Relaxed structures: Y5Ir2In4

One point defect at a time was put into Y5Ir2In4: In vacancy (13-fold site); In-on-Ir antisite. The perfect cell has 44 atoms. Its lattice was held, and the atoms relaxed.

Y5Ir2In4 (Pbam), relaxed in r2SCAN:
{"group": "Pbam", "cell": {"a": 8.005, "b": 18.114, "c": 3.666}, "sites": [["In", "4h", 0.0707, 0.8508, 0.5], ["In", "4h", 0.2098, 0.5687, 0.5], ["Ir", "4h", 0.0135, 0.3042, 0.5], ["Y", "2a", 0, 0, 0], ["Y", "4g", 0.1134, 0.4114, 0], ["Y", "4g", 0.2418, 0.2222, 0]]}

Y5Ir2In4 (Pbam), relaxed in PBEsol:
{"group": "Pbam", "cell": {"a": 7.904, "b": 17.929, "c": 3.628}, "sites": [["In", "4h", 0.0719, 0.8509, 0.5], ["In", "4h", 0.2096, 0.5684, 0.5], ["Ir", "4h", 0.0165, 0.3044, 0.5], ["Y", "2a", 0, 0, 0], ["Y", "4g", 0.1149, 0.4123, 0], ["Y", "4g", 0.2421, 0.2217, 0]]}

A neutral In vacancy (13-fold site) in Y5Ir2In4 (Pbam), 44-atom cell, relaxed in r2SCAN:
43
Lattice="0 0 7.3327 8.0045 0 0 0 18.1143 0" pbc="T T T"
Y 1.91 3.996 0.005
Y 5.93 5.034 0.004
Y 2.055 13.112 0.016
Y 3.088 16.471 0.026
In 2.293 1.152 1.833
In 7.409 2.692 1.833
Ir 4.082 3.547 1.833
Ir 0.117 5.499 1.833
In 3.415 6.353 1.833
In 6.338 7.815 1.833
In 1.722 10.3 1.833
In 4.575 11.764 1.833
Ir 7.836 12.536 1.833
Ir 3.998 14.548 1.833
In 5.665 16.917 1.833
Y 3.088 16.471 3.641
Y 4.877 1.613 3.671
Y 1.91 3.996 3.661
Y 5.93 5.034 3.663
Y 0.91 7.449 3.67
Y 4.024 9.047 3.672
Y 7.111 10.675 3.67
Y 2.055 13.112 3.65
Y 6.149 14.16 3.679
Y 7.962 18.101 3.668
In 2.303 1.207 5.5
In 7.418 2.693 5.5
Ir 4.08 3.548 5.5
Ir 0.104 5.499 5.5
In 3.431 6.347 5.5
In 6.333 7.811 5.5
In 1.704 10.324 5.5
In 4.569 11.787 5.5
Ir 7.932 12.633 5.5
Ir 3.933 14.569 5.5
In 0.609 15.454 5.5
In 5.628 16.907 5.5
Y 4.877 1.613 7.328
Y 0.91 7.449 7.329
Y 4.024 9.047 7.327
Y 7.111 10.675 7.329
Y 6.149 14.16 7.32
Y 7.962 18.101 7.331

A neutral In vacancy (13-fold site) in Y5Ir2In4 (Pbam), 44-atom cell, relaxed in PBEsol:
43
Lattice="0 0 7.2567 7.9041 0 0 0 17.9294 0" pbc="T T T"
Y 1.894 3.953 0.004
Y 5.859 4.988 0.002
Y 2.027 12.974 0.017
Y 3.028 16.318 0.03
In 2.269 1.154 1.814
In 7.311 2.664 1.814
Ir 4.06 3.506 1.814
Ir 0.139 5.448 1.814
In 3.368 6.29 1.814
In 6.259 7.737 1.814
In 1.698 10.192 1.814
In 4.526 11.638 1.814
Ir 7.727 12.415 1.814
Ir 3.93 14.401 1.814
In 5.587 16.745 1.814
Y 4.831 1.575 3.633
Y 1.894 3.953 3.625
Y 5.859 4.988 3.626
Y 0.911 7.393 3.631
Y 3.974 8.954 3.636
Y 7.012 10.549 3.631
Y 2.027 12.974 3.611
Y 6.062 14.015 3.638
Y 3.028 16.318 3.598
Y 7.865 17.919 3.629
In 2.275 1.192 5.443
In 7.316 2.666 5.443
Ir 4.06 3.505 5.443
Ir 0.131 5.448 5.443
In 3.378 6.282 5.443
In 6.255 7.733 5.443
In 1.683 10.218 5.443
In 4.521 11.664 5.443
Ir 7.806 12.5 5.443
Ir 3.85 14.424 5.443
In 0.595 15.293 5.443
In 5.556 16.733 5.443
Y 3.974 8.954 7.249
Y 6.062 14.015 7.248
Y 4.831 1.575 7.252
Y 0.911 7.393 7.254
Y 7.012 10.549 7.254
Y 7.865 17.919 7.256

A neutral In-on-Ir antisite in Y5Ir2In4 (Pbam), 44-atom cell, relaxed in r2SCAN:
44
Lattice="0 0 7.3327 8.0045 0 0 0 18.1143 0" pbc="T T T"
Y 4.912 1.535 0.006
Y 2.075 13.084 0.006
Y 3.094 16.503 0.002
In 2.317 1.238 1.833
In 7.328 2.647 1.833
Ir 4.138 3.524 1.833
In 0.165 5.458 1.833
In 3.404 6.354 1.833
In 6.344 7.908 1.833
In 1.694 10.322 1.833
In 4.595 11.758 1.833
Ir 7.885 12.615 1.833
Ir 3.887 14.56 1.833
In 0.562 15.41 1.833
In 5.687 16.862 1.833
Y 4.912 1.535 3.661
Y 2.022 3.925 3.75
Y 5.785 5.043 3.749
Y 4.013 9.062 3.671
Y 7.107 10.681 3.676
Y 2.075 13.084 3.661
Y 6.068 14.094 3.668
Y 3.094 16.503 3.664
Y 0.003 18.107 3.672
Y 0.945 7.601 3.785
In 2.342 1.172 5.5
In 7.389 2.745 5.5
Ir 4.174 3.497 5.5
Ir 0.162 5.57 5.5
In 3.344 6.343 5.5
In 6.317 7.802 5.5
In 1.695 10.351 5.5
In 4.57 11.766 5.5
Ir 7.9 12.629 5.5
Ir 3.885 14.567 5.5
In 0.577 15.408 5.5
In 5.684 16.854 5.5
Y 2.022 3.925 7.249
Y 5.785 5.043 7.25
Y 0.945 7.601 7.214
Y 4.013 9.062 7.328
Y 7.107 10.681 7.323
Y 6.068 14.094 7.331
Y 0.003 18.107 7.327

A neutral In-on-Ir antisite in Y5Ir2In4 (Pbam), 44-atom cell, relaxed in PBEsol:
44
Lattice="0 0 7.2567 7.9041 0 0 0 17.9294 0" pbc="T T T"
Y 4.863 1.505 0.007
Y 2.046 12.942 0.006
Y 3.044 16.351 0.003
In 2.289 1.219 1.814
In 7.241 2.618 1.814
Ir 4.108 3.485 1.814
In 0.18 5.41 1.814
In 3.358 6.293 1.814
In 6.263 7.829 1.814
In 1.667 10.21 1.814
In 4.543 11.637 1.814
Ir 7.762 12.485 1.814
Ir 3.818 14.414 1.814
In 0.565 15.254 1.814
In 5.614 16.694 1.814
Y 4.863 1.505 3.622
Y 3.96 8.972 3.633
Y 7.004 10.557 3.639
Y 2.046 12.942 3.623
Y 5.99 13.959 3.63
Y 3.044 16.351 3.625
Y 0.001 17.919 3.635
Y 2 3.877 3.708
Y 5.722 4.999 3.706
Y 0.941 7.537 3.744
In 2.314 1.159 5.443
In 7.293 2.715 5.443
Ir 4.14 3.455 5.443
Ir 0.178 5.511 5.443
In 3.303 6.276 5.443
In 6.235 7.725 5.443
In 1.673 10.243 5.443
In 4.519 11.646 5.443
Ir 7.777 12.499 5.443
Ir 3.814 14.421 5.443
In 0.579 15.255 5.443
In 5.611 16.686 5.443
Y 0.941 7.537 7.141
Y 2 3.877 7.177
Y 5.722 4.999 7.179
Y 7.004 10.557 7.246
Y 0.001 17.919 7.25
Y 3.96 8.972 7.252
Y 5.99 13.959 7.255
